Relaxed point defects in TaZn2N3 (Cmc21)

Each is one defect in a periodic cell, named by the atoms that it adds and removes. Nearby atoms may have rearranged, and its site needn't be the most stable one. Unless it was free, the lattice is the bulk crystal's, which may come from another functional.

One N vacancy (N35Ta12Zn24, charge +3), loosely relaxed in r2SCAN:
71
Lattice="-9.7974 0 0 -4.8987 -8.5997 0 0 0 10.7528" pbc="T T T"
Zn -6.582 -6.675 0.007
Zn -8.121 -3.804 0.021
Ta -9.815 -0.972 0.004
Zn -6.6 -0.965 0.012
Zn -3.229 -0.937 0.024
N -9.77 -6.614 1.969
N -11.32 -3.805 2.013
N -4.886 -3.79 1.991
N -9.783 -0.761 2.028
N -6.368 -6.743 2.091
N -8.21 -3.835 2.07
N -6.506 -0.954 2.059
N -3.353 -0.97 2.068
Ta -4.916 -1.898 2.649
Zn -8.061 -7.692 2.747
Ta -4.806 -7.556 2.679
Ta -9.769 -4.747 2.677
Zn -1.69 -1.891 2.718
Zn -11.098 -7.807 2.836
Zn -6.589 -4.794 2.766
Zn -3.15 -4.397 2.841
Zn -8.115 -1.951 2.764
N -4.967 -7.706 4.569
N -4.917 -1.994 4.619
N -8.255 -7.621 4.745
N -9.798 -4.855 4.655
N -3.355 -4.806 4.72
N -1.602 -1.928 4.731
N -11.409 -7.633 4.751
N -6.491 -4.763 4.771
N -8.264 -1.897 4.76
Ta -9.845 -0.991 5.326
Zn -13.023 -6.666 5.431
Ta -9.812 -6.703 5.371
Zn -6.636 -6.648 5.438
Zn -11.469 -3.805 5.434
Zn -8.131 -3.789 5.444
Ta -4.938 -3.846 5.355
Zn -6.62 -0.952 5.433
Zn -3.235 -0.938 5.417
N -9.805 -6.623 7.344
N -4.92 -3.763 7.328
N -9.825 -0.898 7.299
N -13.153 -6.724 7.448
N -6.477 -6.721 7.441
N -11.371 -3.845 7.44
N -6.476 -1.001 7.436
N -3.354 -0.982 7.438
N -8.239 -3.84 7.458
Zn -11.452 -7.706 8.035
Ta -4.928 -7.656 8.028
Zn -3.235 -4.777 8.029
Zn -8.123 -7.691 8.096
Ta -9.797 -4.758 8.055
Zn -6.598 -4.813 8.099
Zn -8.133 -1.944 8.097
Ta -4.904 -1.904 8.058
Zn -1.703 -1.939 8.086
N -4.88 -7.71 10.046
N -9.793 -4.861 10.042
N -11.335 -7.682 10.111
N -8.22 -7.626 10.136
N -6.467 -4.782 10.142
N -3.322 -4.754 10.115
N -4.906 -2.01 10.055
N -8.265 -1.893 10.142
N -1.567 -1.874 10.13
Zn -12.962 -6.666 10.251
Ta -9.789 -6.717 10.725
Ta -4.91 -3.867 10.739
Zn -11.465 -3.783 10.737

One N vacancy (N35Ta12Zn24, charge -3), loosely relaxed in r2SCAN:
71
Lattice="-9.7974 0 0 -4.8987 -8.5997 0 0 0 10.7528" pbc="T T T"
Zn -6.543 -6.658 0.036
Ta -4.879 -3.874 0.004
Zn -8.095 -3.749 0.049
Ta -9.741 -0.87 0.01
Zn -3.184 -0.919 0.022
Zn -11.482 -3.764 0.057
Zn -6.56 -0.883 0.067
Zn -13.168 -6.752 0.326
N -9.813 -6.646 1.959
N -4.936 -3.708 1.956
N -3.321 -0.99 2.036
N -9.863 -0.883 1.986
N -6.488 -6.726 2.069
N -11.417 -3.926 2.079
N -8.264 -3.824 2.073
N -6.443 -0.998 2.07
Ta -4.749 -7.493 2.537
Zn -8.103 -7.702 2.705
Zn -11.749 -7.63 2.724
Zn -3.26 -5.198 2.653
Ta -9.818 -4.792 2.668
Zn -6.573 -4.81 2.688
Zn -1.683 -1.972 2.691
Zn -8.146 -1.883 2.687
Ta -4.881 -1.888 2.686
N -4.873 -7.721 4.616
N -8.219 -7.648 4.74
N -9.799 -4.86 4.659
N -6.466 -4.757 4.726
N -4.886 -1.984 4.693
N -8.205 -1.901 4.73
N -1.574 -1.902 4.728
N -11.297 -7.657 4.838
N -3.328 -4.722 4.775
Zn -13.002 -6.674 5.316
Zn -6.549 -6.68 5.313
Ta -9.79 -0.966 5.285
Ta -9.765 -6.718 5.392
Zn -11.483 -3.786 5.406
Zn -8.114 -3.797 5.389
Ta -4.902 -3.847 5.366
Zn -6.572 -0.943 5.425
Zn -3.202 -0.944 5.408
N -6.496 -6.672 7.348
N -9.8 -0.919 7.27
N -13.097 -6.684 7.394
N -9.776 -6.603 7.385
N -11.348 -3.828 7.447
N -8.219 -3.816 7.432
N -4.896 -3.754 7.359
N -6.454 -0.967 7.471
N -3.313 -0.971 7.452
Ta -4.914 -7.618 7.903
Zn -8.087 -7.659 8.101
Zn -11.504 -7.644 8.127
Zn -6.576 -4.804 8.091
Zn -3.185 -4.839 8.134
Ta -9.778 -4.738 8.06
Zn -8.124 -1.915 8.101
Ta -4.881 -1.897 8.059
Zn -1.647 -1.92 8.135
N -5.03 -7.718 9.807
N -9.775 -4.81 10.037
N -4.874 -1.997 10.029
N -8.243 -7.612 10.119
N -3.295 -4.758 10.136
N -6.472 -4.749 10.114
N -8.201 -1.845 10.126
N -11.387 -7.583 10.15
N -1.511 -1.859 10.163
Ta -9.811 -6.688 10.736

One N vacancy (N35Ta12Zn24, charge -1, atomic moments summing to 1.3 μB), loosely relaxed in r2SCAN:
71
Lattice="-9.7974 0 0 -4.8987 -8.5997 0 0 0 10.7528" pbc="T T T"
Zn -6.576 -6.661 0.032
Zn -11.482 -3.794 0.04
Zn -8.11 -3.782 0.032
Zn -6.575 -0.917 0.048
Zn -3.2 -0.93 0.024
Zn -13.065 -6.694 0.244
N -9.82 -6.632 1.969
N -4.906 -3.746 1.965
N -3.32 -0.98 2.049
N -9.809 -0.858 1.968
N -6.455 -6.717 2.065
N -11.406 -3.898 2.071
N -8.25 -3.831 2.062
N -6.446 -0.965 2.072
Ta -4.776 -7.517 2.576
Zn -8.097 -7.69 2.715
Zn -11.649 -7.622 2.687
Zn -3.236 -5.053 2.672
Ta -9.807 -4.771 2.667
Zn -6.58 -4.803 2.71
Zn -1.677 -1.956 2.703
Zn -8.119 -1.91 2.705
Ta -4.883 -1.891 2.668
N -4.876 -7.701 4.592
N -8.225 -7.626 4.741
N -9.795 -4.852 4.655
N -6.467 -4.755 4.741
N -3.331 -4.744 4.74
N -4.89 -1.981 4.659
N -8.224 -1.886 4.738
N -1.561 -1.892 4.734
N -11.346 -7.632 4.757
Ta -9.795 -0.948 5.311
Zn -13.015 -6.664 5.369
Ta -9.794 -6.712 5.36
Zn -6.562 -6.668 5.369
Zn -11.486 -3.784 5.401
Zn -8.116 -3.786 5.398
Ta -4.9 -3.844 5.352
Zn -6.577 -0.924 5.407
Zn -3.207 -0.932 5.4
N -4.896 -3.75 7.343
N -9.8 -0.884 7.304
N -13.122 -6.698 7.421
N -6.466 -6.702 7.409
N -9.8 -6.616 7.351
N -11.363 -3.843 7.44
N -8.229 -3.83 7.433
N -6.456 -0.97 7.448
N -3.325 -0.971 7.438
Ta -4.894 -7.621 8.014
Ta -9.789 -4.753 8.045
Zn -11.496 -7.659 8.117
Zn -8.107 -7.667 8.091
Zn -6.58 -4.803 8.089
Zn -3.206 -4.824 8.123
Zn -8.118 -1.928 8.091
Ta -4.887 -1.894 8.051
Zn -1.668 -1.933 8.095
N -4.924 -7.708 9.98
N -9.787 -4.845 10.029
N -4.883 -1.996 10.033
N -8.242 -7.623 10.12
N -6.467 -4.761 10.119
N -3.32 -4.788 10.149
N -8.218 -1.876 10.122
N -1.545 -1.895 10.132
N -11.393 -7.606 10.152
Ta -9.812 -6.707 10.74
Ta -4.894 -3.861 10.744
Ta -9.783 -0.948 10.744

One N vacancy (N35Ta12Zn24, charge -2, atomic moments summing to 0.6 μB), loosely relaxed in r2SCAN:
71
Lattice="-9.7974 0 0 -4.8987 -8.5997 0 0 0 10.7528" pbc="T T T"
Zn -6.554 -6.671 0.014
Zn -8.101 -3.759 0.034
Ta -9.75 -0.88 0.013
Zn -3.178 -0.923 0.025
Zn -11.486 -3.785 0.059
Zn -6.568 -0.894 0.072
Zn -13.132 -6.808 0.275
N -9.816 -6.632 1.964
N -4.915 -3.74 1.965
N -3.331 -0.983 2.047
N -9.857 -0.883 1.998
N -6.46 -6.726 2.061
N -11.412 -3.915 2.088
N -8.252 -3.83 2.062
N -6.453 -0.951 2.092
Ta -4.761 -7.512 2.533
Zn -8.103 -7.694 2.706
Zn -11.678 -7.585 2.705
Zn -3.22 -5.142 2.709
Ta -9.808 -4.774 2.674
Zn -6.573 -4.805 2.701
Zn -1.691 -1.969 2.702
Zn -8.135 -1.901 2.696
Ta -4.891 -1.89 2.673
N -4.857 -7.715 4.602
N -8.224 -7.634 4.732
N -9.795 -4.852 4.663
N -6.457 -4.752 4.731
N -4.886 -1.972 4.665
N -8.204 -1.902 4.729
N -1.575 -1.897 4.731
N -11.329 -7.636 4.78
N -3.328 -4.718 4.788
Zn -6.548 -6.676 5.316
Ta -9.788 -0.964 5.282
Zn -13.014 -6.663 5.352
Ta -9.782 -6.714 5.367
Zn -11.481 -3.775 5.425
Zn -8.106 -3.793 5.399
Ta -4.9 -3.831 5.368
Zn -6.574 -0.927 5.41
Zn -3.202 -0.933 5.409
N -6.501 -6.671 7.348
N -9.801 -0.916 7.265
N -13.105 -6.683 7.407
N -9.79 -6.605 7.357
N -8.227 -3.818 7.438
N -4.896 -3.741 7.362
N -11.358 -3.832 7.464
N -6.45 -0.969 7.455
N -3.315 -0.972 7.452
Ta -4.923 -7.619 7.903
Zn -11.506 -7.651 8.111
Zn -8.098 -7.657 8.091
Zn -6.579 -4.802 8.089
Zn -3.194 -4.84 8.15
Ta -9.783 -4.745 8.057
Zn -8.122 -1.913 8.095
Ta -4.882 -1.889 8.069
Zn -1.649 -1.92 8.136
N -5.043 -7.736 9.807
N -9.779 -4.829 10.036
N -4.874 -2 10.048
N -11.38 -7.603 10.135
N -8.246 -7.617 10.118
N -6.468 -4.759 10.118
N -8.209 -1.849 10.128
N -3.312 -4.811 10.171
N -1.513 -1.88 10.174
Ta -9.814 -6.7 10.732
Ta -4.883 -3.875 10.75

One Zn vacancy (N36Ta12Zn23, charge -2), loosely relaxed in r2SCAN:
71
Lattice="-9.7974 0 0 -4.8987 -8.5997 0 0 0 10.7528" pbc="T T T"
Zn -6.528 -6.655 0.022
Zn -11.49 -3.816 0.025
Zn -8.112 -3.799 0.004
Zn -6.612 -0.895 0.023
N -9.811 -6.625 1.984
N -8.232 -3.837 2.047
N -4.886 -3.731 1.997
N -3.323 -0.956 2.049
N -9.79 -0.894 1.961
N -6.465 -6.673 2.062
N -11.356 -3.839 2.061
N -6.464 -0.982 2.06
N -13.152 -6.7 2.254
Zn -11.501 -7.663 2.68
Zn -8.101 -7.652 2.696
Ta -4.894 -7.62 2.677
Ta -9.791 -4.763 2.659
Zn -6.573 -4.788 2.702
Zn -3.213 -4.809 2.689
Zn -8.119 -1.933 2.698
Ta -4.883 -1.875 2.668
Zn -1.673 -1.929 2.691
N -9.789 -4.849 4.644
N -4.918 -7.742 4.69
N -8.23 -7.637 4.737
N -6.469 -4.769 4.739
N -4.888 -1.972 4.653
N -8.228 -1.898 4.733
N -1.581 -1.908 4.732
N -11.356 -7.643 4.753
N -3.331 -4.751 4.761
Ta -9.8 -6.718 5.342
Ta -4.906 -3.841 5.344
Zn -13.017 -6.673 5.39
Zn -6.586 -6.669 5.403
Zn -11.485 -3.8 5.403
Zn -8.11 -3.799 5.399
Ta -9.811 -0.998 5.35
Zn -6.585 -0.932 5.405
Zn -3.215 -0.933 5.414
N -9.788 -6.627 7.317
N -4.911 -3.756 7.315
N -9.811 -0.918 7.324
N -13.114 -6.724 7.426
N -6.471 -6.716 7.417
N -11.355 -3.855 7.418
N -8.226 -3.84 7.421
N -6.46 -0.991 7.421
N -3.329 -0.978 7.444
Ta -4.899 -7.641 8.032
Ta -9.789 -4.768 8.029
Zn -11.498 -7.674 8.138
Zn -8.106 -7.676 8.127
Zn -3.198 -4.858 8.122
Zn -6.576 -4.817 8.089
Zn -1.688 -1.962 8.117
Zn -8.111 -1.943 8.092
Ta -4.897 -1.903 8.056
N -5.007 -7.779 9.953
N -9.795 -4.832 10
N -3.349 -4.563 10.05
N -4.938 -1.954 10.029
N -11.221 -7.698 10.078
N -8.191 -7.603 10.138
N -6.469 -4.759 10.094
N -8.235 -1.891 10.103
N -1.568 -1.904 10.134
Ta -9.805 -6.715 10.722
Ta -4.898 -3.833 10.735
Ta -9.804 -0.957 10.718
Zn -3.223 -0.919 10.751

One Zn vacancy (N36Ta12Zn23, charge -1, atomic moments summing to 0.7 μB), loosely relaxed in r2SCAN:
71
Lattice="-9.7974 0 0 -4.8987 -8.5997 0 0 0 10.7528" pbc="T T T"
Zn -6.513 -6.672 0.03
Zn -11.478 -3.808 0.044
Zn -8.124 -3.798 0.018
Zn -6.625 -0.93 0.04
Zn -3.221 -0.928 0.02
N -9.809 -6.621 1.974
N -8.232 -3.837 2.05
N -4.892 -3.735 1.975
N -9.791 -0.892 1.961
N -6.471 -6.68 2.052
N -11.358 -3.835 2.067
N -6.465 -0.979 2.061
N -3.327 -0.957 2.05
N -13.143 -6.696 2.228
Zn -11.501 -7.663 2.691
Zn -8.103 -7.657 2.706
Ta -4.888 -7.615 2.668
Ta -9.793 -4.755 2.672
Zn -6.576 -4.793 2.705
Zn -3.214 -4.809 2.691
Zn -8.12 -1.934 2.707
Ta -4.887 -1.879 2.669
Zn -1.674 -1.926 2.702
N -4.914 -7.737 4.68
N -8.23 -7.633 4.739
N -9.791 -4.847 4.651
N -6.47 -4.768 4.738
N -4.89 -1.975 4.652
N -8.23 -1.897 4.736
N -1.583 -1.903 4.737
N -11.357 -7.641 4.755
N -3.333 -4.751 4.759
Ta -9.801 -6.717 5.343
Ta -4.907 -3.843 5.344
Zn -13.018 -6.669 5.387
Zn -6.582 -6.667 5.398
Zn -11.487 -3.795 5.401
Zn -8.112 -3.797 5.398
Ta -9.811 -0.994 5.352
Zn -6.588 -0.932 5.4
Zn -3.217 -0.93 5.412
N -9.787 -6.618 7.323
N -4.908 -3.749 7.324
N -9.805 -0.906 7.329
N -13.11 -6.711 7.437
N -6.464 -6.704 7.419
N -11.358 -3.845 7.419
N -8.225 -3.836 7.425
N -6.462 -0.989 7.423
N -3.329 -0.968 7.45
Ta -4.899 -7.636 8.034
Ta -9.79 -4.759 8.026
Zn -11.495 -7.673 8.101
Zn -8.101 -7.662 8.099
Zn -6.578 -4.807 8.085
Zn -3.195 -4.844 8.111
Zn -1.682 -1.951 8.109
Zn -8.117 -1.94 8.089
Ta -4.896 -1.898 8.05
N -11.176 -7.76 10.043
N -5.011 -7.785 9.957
N -9.802 -4.839 10.006
N -4.932 -1.971 10.035
N -8.212 -7.607 10.124
N -6.482 -4.777 10.103
N -3.33 -4.578 10.054
N -8.24 -1.899 10.104
N -1.581 -1.908 10.132
Ta -9.787 -6.695 10.734
Ta -4.916 -3.842 10.729
Ta -9.811 -0.965 10.723

One Ta vacancy (N36Ta11Zn24, charge -5), loosely relaxed in r2SCAN:
71
Lattice="-9.7974 0 0 -4.8987 -8.5997 0 0 0 10.7528" pbc="T T T"
Zn -3.189 -0.898 0.047
Zn -13.114 -6.713 0.136
Zn -6.474 -6.709 0.133
Zn -11.5 -3.784 0.095
Zn -8.083 -3.783 0.092
Zn -6.608 -0.896 0.051
N -9.795 -1.064 1.8
N -9.803 -6.605 1.908
N -13.071 -6.654 2.02
N -6.544 -6.664 2.014
N -4.909 -3.711 1.965
N -11.337 -3.811 2.095
N -8.231 -3.807 2.093
N -6.455 -0.991 2.057
N -3.345 -0.98 2.06
Ta -9.781 -4.771 2.643
Zn -11.677 -7.684 2.694
Zn -7.957 -7.675 2.682
Zn -6.561 -4.922 2.692
Zn -3.212 -4.913 2.695
Ta -4.893 -1.882 2.68
Zn -8.212 -1.839 2.674
Zn -1.586 -1.832 2.67
N -9.791 -4.846 4.655
N -4.893 -1.971 4.678
N -8.196 -1.874 4.739
N -1.602 -1.87 4.731
N -11.346 -7.644 4.752
N -8.252 -7.635 4.753
N -6.465 -4.747 4.764
N -3.328 -4.735 4.763
N -4.887 -7.749 5.216
Zn -13.038 -6.677 5.299
Ta -9.804 -6.711 5.343
Zn -6.55 -6.687 5.298
Ta -4.904 -3.837 5.346
Zn -11.482 -3.763 5.364
Zn -8.113 -3.773 5.36
Ta -9.801 -0.999 5.415
Zn -6.587 -0.925 5.396
Zn -3.213 -0.924 5.392
N -9.8 -6.618 7.332
N -4.901 -3.739 7.332
N -13.074 -6.661 7.423
N -6.513 -6.669 7.425
N -11.36 -3.848 7.41
N -8.225 -3.846 7.405
N -9.802 -1.007 7.427
N -6.459 -0.982 7.435
N -3.333 -0.976 7.435
Ta -4.891 -7.624 7.856
Ta -9.788 -4.757 8.024
Zn -11.494 -7.663 8.099
Zn -8.096 -7.664 8.101
Zn -6.585 -4.813 8.099
Zn -3.202 -4.812 8.108
Zn -8.11 -1.961 8.127
Zn -1.684 -1.96 8.13
Ta -4.891 -1.891 8.055
N -4.89 -7.703 9.847
N -9.786 -4.827 9.99
N -4.895 -1.968 10.025
N -11.356 -7.631 10.091
N -8.241 -7.625 10.091
N -6.455 -4.729 10.091
N -3.336 -4.718 10.098
N -8.189 -1.915 10.113
N -1.607 -1.921 10.117
Ta -9.802 -6.702 10.718
Ta -4.903 -3.84 10.745
Ta -9.8 -0.96 10.707

One Ta vacancy (N36Ta11Zn24, charge -4, atomic moments summing to 0.7 μB), loosely relaxed in r2SCAN:
71
Lattice="-9.7974 0 0 -4.8987 -8.5997 0 0 0 10.7528" pbc="T T T"
Zn -6.606 -0.913 0.044
Zn -3.189 -0.912 0.043
Zn -13.122 -6.721 0.053
Zn -6.472 -6.715 0.063
Zn -11.5 -3.787 0.09
Zn -8.09 -3.786 0.089
N -9.793 -1.054 1.811
N -9.8 -6.634 1.946
N -13.015 -6.604 1.959
N -6.565 -6.614 1.966
N -4.905 -3.711 1.967
N -11.349 -3.833 2.096
N -8.231 -3.825 2.095
N -6.461 -0.988 2.057
N -3.334 -0.978 2.061
Zn -11.66 -7.698 2.701
Zn -7.933 -7.692 2.7
Zn -6.554 -4.872 2.704
Zn -3.231 -4.864 2.709
Ta -9.785 -4.777 2.653
Zn -8.215 -1.85 2.683
Ta -4.891 -1.874 2.676
Zn -1.58 -1.847 2.679
N -11.355 -7.634 4.738
N -8.242 -7.626 4.742
N -9.79 -4.844 4.656
N -4.892 -1.968 4.67
N -8.197 -1.874 4.74
N -1.602 -1.874 4.733
N -6.467 -4.746 4.76
N -3.33 -4.739 4.759
N -4.891 -7.742 5.208
Zn -13.038 -6.674 5.333
Ta -9.804 -6.71 5.334
Zn -6.554 -6.677 5.334
Ta -4.906 -3.834 5.345
Zn -11.485 -3.762 5.378
Zn -8.113 -3.768 5.377
Ta -9.802 -0.999 5.411
Zn -6.59 -0.919 5.395
Zn -3.209 -0.919 5.392
N -9.801 -6.622 7.323
N -4.903 -3.74 7.328
N -13.075 -6.662 7.439
N -6.515 -6.668 7.443
N -11.358 -3.855 7.419
N -8.233 -3.851 7.417
N -9.802 -1.002 7.424
N -6.46 -0.98 7.432
N -3.333 -0.973 7.432
Ta -4.892 -7.624 7.859
Ta -9.79 -4.768 8.037
Ta -4.892 -1.89 8.049
Zn -11.487 -7.666 8.096
Zn -8.106 -7.666 8.098
Zn -6.586 -4.805 8.101
Zn -3.205 -4.806 8.107
Zn -8.112 -1.959 8.122
Zn -1.684 -1.96 8.124
N -4.894 -7.712 9.861
N -9.788 -4.847 10.011
N -4.892 -1.97 10.022
N -11.357 -7.633 10.099
N -8.239 -7.626 10.099
N -6.457 -4.734 10.1
N -3.34 -4.727 10.105
N -8.192 -1.921 10.113
N -1.605 -1.927 10.116
Ta -9.802 -6.717 10.736
Ta -4.905 -3.837 10.741
Ta -9.801 -0.974 10.714

One interstitial N atom (N37Ta12Zn24, charge +1), loosely relaxed in r2SCAN:
73
Lattice="-9.7974 0 0 -4.8987 -8.5997 0 0 0 10.7528" pbc="T T T"
Zn -6.575 -6.657 0.009
Zn -11.472 -3.774 0.012
Zn -8.116 -3.79 0.025
Zn -6.598 -0.945 0.017
Zn -3.222 -0.926 0.027
N -13.065 -7.166 1.717
N -9.84 -6.608 1.94
N -6.537 -6.736 2.043
N -11.325 -3.766 2.036
N -4.933 -3.729 1.968
N -6.521 -0.996 2.047
N -9.872 -0.929 1.958
N -8.231 -3.85 2.055
N -3.387 -0.962 2.057
N -3.651 -6.207 2.437
Zn -8.18 -7.673 2.717
Ta -5.041 -7.66 2.73
Zn -6.6 -4.806 2.728
Ta -9.801 -4.74 2.66
Zn -8.184 -1.939 2.71
Ta -4.937 -1.883 2.68
Zn -1.706 -1.88 2.714
Zn -11.255 -7.783 2.751
Zn -3.163 -4.371 2.875
N -9.806 -4.84 4.642
N -4.95 -7.74 4.695
N -11.417 -7.611 4.722
N -8.274 -7.615 4.737
N -6.471 -4.771 4.749
N -4.93 -1.964 4.66
N -8.262 -1.901 4.734
N -1.603 -1.893 4.745
N -3.331 -4.696 4.838
Ta -9.836 -6.697 5.35
Zn -6.635 -6.652 5.43
Zn -13.043 -6.631 5.4
Zn -8.119 -3.798 5.402
Ta -4.939 -3.815 5.385
Ta -9.828 -1.007 5.372
Zn -6.638 -0.925 5.403
Zn -3.236 -0.923 5.408
Zn -11.463 -3.764 5.459
N -9.807 -6.609 7.324
N -13.139 -6.693 7.438
N -6.484 -6.7 7.44
N -8.233 -3.829 7.429
N -4.92 -3.741 7.367
N -6.484 -0.99 7.413
N -3.353 -0.96 7.43
N -9.817 -0.893 7.35
N -11.359 -3.823 7.463
Zn -11.466 -7.687 8.014
Ta -4.913 -7.621 8.021
Ta -9.789 -4.748 8.04
Zn -8.12 -7.671 8.09
Zn -6.599 -4.797 8.098
Zn -3.217 -4.777 8.073
Zn -8.124 -1.938 8.1
Ta -4.911 -1.876 8.054
Zn -1.709 -1.918 8.095
N -11.295 -7.683 10.038
N -4.885 -7.698 10.01
N -9.789 -4.848 10.023
N -4.899 -1.982 10.039
N -8.212 -7.619 10.118
N -6.461 -4.758 10.131
N -3.321 -4.755 10.133
N -8.249 -1.891 10.128
N -1.578 -1.88 10.113
Zn -12.944 -6.691 10.39
Ta -9.79 -6.714 10.701
Ta -4.901 -3.843 10.727
Ta -9.818 -0.973 10.739

One interstitial N atom (N37Ta12Zn24, charge +3), loosely relaxed in r2SCAN:
73
Lattice="-9.7974 0 0 -4.8987 -8.5997 0 0 0 10.7528" pbc="T T T"
Zn -12.961 -6.646 0.011
Zn -8.049 -3.763 0.028
Ta -9.723 -0.912 0.004
Zn -3.287 -0.868 0.032
Zn -6.556 -6.645 0.073
Zn -6.557 -0.896 0.066
N -9.764 -6.656 1.926
N -4.926 -3.759 1.925
N -13.127 -6.804 2.039
N -8.178 -3.819 2.044
N -9.789 -0.923 1.996
N -6.435 -6.74 2.1
N -6.468 -0.984 2.088
N -3.356 -0.95 2.073
N -11.379 -3.896 2.181
Zn -1.708 -1.942 2.184
Zn -3.386 -4.916 2.548
Ta -9.691 -4.805 2.592
Zn -11.455 -7.678 2.717
Zn -8.088 -7.677 2.748
Ta -4.889 -7.671 2.731
Zn -6.566 -4.827 2.723
Ta -4.91 -1.907 2.666
Zn -8.101 -1.941 2.75
Zn -11.6 -4.089 4.412
N -9.746 -4.879 4.573
N -3.495 -4.906 4.643
N -4.934 -2.02 4.647
N -4.952 -7.858 4.725
N -8.234 -7.685 4.779
N -11.347 -7.633 4.757
N -6.521 -4.793 4.763
N -8.254 -1.894 4.806
Ta -9.789 -6.714 5.35
Ta -4.956 -3.881 5.341
N -1.759 -2.227 5.285
Zn -13.024 -6.737 5.416
Zn -6.585 -6.705 5.426
Zn -8.116 -3.819 5.425
Zn -6.577 -0.923 5.417
Ta -9.778 -1.065 5.52
Zn -3.427 -0.93 5.481
N -10.88 -2.775 6.315
N -9.789 -6.502 7.34
N -4.908 -3.705 7.327
N -11.335 -3.563 7.281
N -6.42 -6.67 7.44
N -13.04 -6.595 7.429
N -6.437 -0.936 7.437
N -8.211 -3.821 7.481
N -3.321 -0.888 7.483
N -9.68 -0.768 7.479
Zn -3.283 -4.714 8.028
Zn -11.447 -7.629 8.095
Zn -8.09 -7.555 8.091
Ta -4.813 -7.493 8.083
Zn -6.538 -4.788 8.102
Ta -9.752 -4.684 8.063
Ta -4.887 -1.854 8.061
Zn -8.04 -1.898 8.162
Zn -1.692 -1.493 8.361
N -9.764 -4.799 10.018
N -4.896 -1.962 10.037
N -4.856 -7.656 10.056
N -11.325 -7.626 10.112
N -8.189 -7.598 10.106
N -6.441 -4.762 10.114
N -3.283 -4.729 10.07
N -8.191 -1.868 10.16
N -1.539 -1.868 10.269
Ta -9.769 -6.702 10.698
Zn -11.463 -3.815 10.74
Ta -4.887 -3.833 10.699

One interstitial N atom (N37Ta12Zn24, charge -1), loosely relaxed in r2SCAN:
73
Lattice="-9.7974 0 0 -4.8987 -8.5997 0 0 0 10.7528" pbc="T T T"
Ta -9.815 -6.718 0.048
Ta -4.945 -3.874 0.025
Zn -13.048 -6.692 0.087
Zn -6.583 -6.681 0.083
Zn -8.129 -3.796 0.071
Zn -6.621 -0.941 0.079
N -9.697 -0.876 1.795
N -9.81 -6.627 2.036
N -11.428 -3.961 1.981
N -4.943 -3.781 2.009
N -3.416 -0.962 1.983
N -13.185 -6.758 2.11
N -6.476 -6.747 2.112
N -8.27 -3.842 2.095
N -6.496 -0.995 2.095
Zn -1.725 -1.991 2.242
Ta -4.932 -7.712 2.728
Ta -9.843 -4.747 2.7
Ta -4.919 -1.903 2.681
Zn -11.519 -7.694 2.758
Zn -8.121 -7.721 2.764
Zn -3.259 -4.859 2.752
Zn -6.627 -4.836 2.758
Zn -8.166 -1.936 2.773
N -1.113 -1.609 3.991
N -4.808 -7.643 4.726
N -9.83 -4.823 4.693
N -4.898 -1.969 4.669
N -11.341 -7.616 4.779
N -8.228 -7.619 4.784
N -6.476 -4.76 4.775
N -3.352 -4.764 4.772
N -8.117 -1.883 4.809
N -1.727 -1.946 5.265
Ta -9.733 -0.963 5.33
Ta -9.796 -6.691 5.387
Zn -6.557 -6.67 5.417
Zn -12.989 -6.647 5.447
Zn -8.122 -3.786 5.429
Ta -4.915 -3.834 5.372
Zn -11.523 -3.886 5.543
Zn -6.531 -0.904 5.461
Zn -3.336 -0.875 5.54
N -6.488 -6.688 7.442
N -9.809 -6.631 7.371
N -4.918 -3.76 7.356
N -9.809 -0.863 7.441
N -13.105 -6.701 7.466
N -8.251 -3.838 7.459
N -6.468 -0.957 7.486
N -11.386 -3.877 7.567
N -3.384 -0.946 7.574
Ta -4.902 -7.603 8.042
Zn -8.107 -7.638 8.139
Ta -9.792 -4.779 8.089
Zn -6.604 -4.802 8.118
Zn -3.254 -4.83 8.146
Zn -8.135 -1.926 8.078
Ta -4.93 -1.905 8.103
Zn -1.676 -1.916 8.071
Zn -11.483 -7.662 8.151
N -4.911 -7.675 10.016
N -9.784 -4.875 10.069
N -4.95 -2.015 10.081
N -8.212 -1.928 10.103
N -1.604 -1.93 10.145
N -11.376 -7.635 10.186
N -8.246 -7.604 10.162
N -6.501 -4.785 10.157
N -3.39 -4.797 10.16
Ta -9.79 -0.975 10.623
Zn -11.511 -3.85 10.708
Zn -3.262 -0.93 10.709
